Relaxed structures: In0.125Ga0.875As/In0.1875Al0.5625Ga0.25As on GaAs(001)

Each layer is strained to the substrate's lattice, and an alloy is one quasirandom cell.

A superlattice of the two layers (Al13As48Ga26In9), relaxed in r2SCAN:
96
Lattice="7.9917 0 0 0 7.9917 0 0 0 34.7396" pbc="T T T"
Ga 3.991 4.042 0.708
Ga 7.991 4.05 0.69
In 0.01 7.951 0.7
Ga 3.994 7.948 0.751
As 5.997 4.121 2.092
As 1.992 4.008 2.15
As 5.916 7.875 2.195
As 2.079 0.001 2.251
Ga 2.013 2.024 3.623
In 5.988 2.028 3.606
Ga 2.011 5.978 3.629
Ga 5.983 5.972 3.662
As 0.09 2.002 5.114
As 3.913 2.01 5.131
As 0.009 5.991 5.053
As 3.989 5.978 5.072
Ga 0.021 4.009 6.497
Ga 3.983 4.006 6.499
Ga 0.019 7.98 6.496
Ga 3.982 7.979 6.498
As 5.997 0.001 7.907
As 2.012 4.008 7.908
As 5.987 3.996 7.884
As 2 7.983 7.931
Ga 2.013 2.015 9.318
Ga 5.985 2.015 9.318
Ga 2.011 5.98 9.318
Ga 5.983 5.979 9.316
As 0.007 2.086 10.699
As 0.014 5.911 10.684
As 3.983 5.988 10.745
As 3.995 2.006 10.761
Ga 0.029 4.009 12.189
Ga 3.983 4.007 12.186
In 0.032 7.986 12.211
Ga 3.979 7.982 12.157
As 5.999 4.071 13.559
As 5.881 7.917 13.625
As 2.125 0.007 13.726
As 2.009 3.993 13.661
Ga 2.051 2.008 15.125
In 5.963 2.012 15.124
Ga 2.043 5.987 15.107
Ga 5.958 5.983 15.057
As 7.972 6.083 16.43
As 0.103 1.905 16.572
As 4.026 5.959 16.558
As 3.912 2.027 16.7
In 7.985 4.037 18.023
Al 7.988 7.947 18.005
Al 3.999 7.95 17.989
Al 4.002 4.033 18.07
As 2.01 7.851 19.38
As 5.976 7.984 19.443
As 2.086 4.114 19.526
As 5.91 3.996 19.582
In 2.025 1.948 20.917
Ga 5.955 1.958 20.937
Ga 5.959 6.027 20.946
Al 2.026 6.028 20.977
As 7.984 6.096 22.319
As 7.897 1.895 22.382
As 3.999 6.011 22.431
As 4.079 1.985 22.491
Ga 4.017 4.007 23.872
In 7.979 4.01 23.86
Al 4.01 7.982 23.872
Al 7.968 7.977 23.861
As 2.001 7.99 25.261
As 5.982 7.972 25.288
As 2.092 3.995 25.379
As 5.905 4 25.402
Al 2.024 1.96 26.734
Ga 5.958 1.955 26.74
Al 2.03 6.029 26.737
Al 5.964 6.024 26.744
As 7.987 1.9 28.102
As 7.982 6.092 28.085
As 3.991 1.966 28.206
As 4.009 6.025 28.191
Al 4.015 4.004 29.57
In 7.96 4.003 29.616
Al 7.961 7.982 29.615
Al 4.01 7.982 29.651
As 2.116 4.079 31.039
As 1.981 7.913 30.995
As 5.991 0.007 31.105
As 5.864 3.99 31.144
In 2.026 1.995 32.55
Al 2.022 5.998 32.488
Ga 5.947 5.994 32.541
Ga 5.945 2 32.562
As 0.015 5.907 33.856
As 7.891 2.095 34.001
As 3.958 6.018 33.986
As 4.077 1.978 34.128
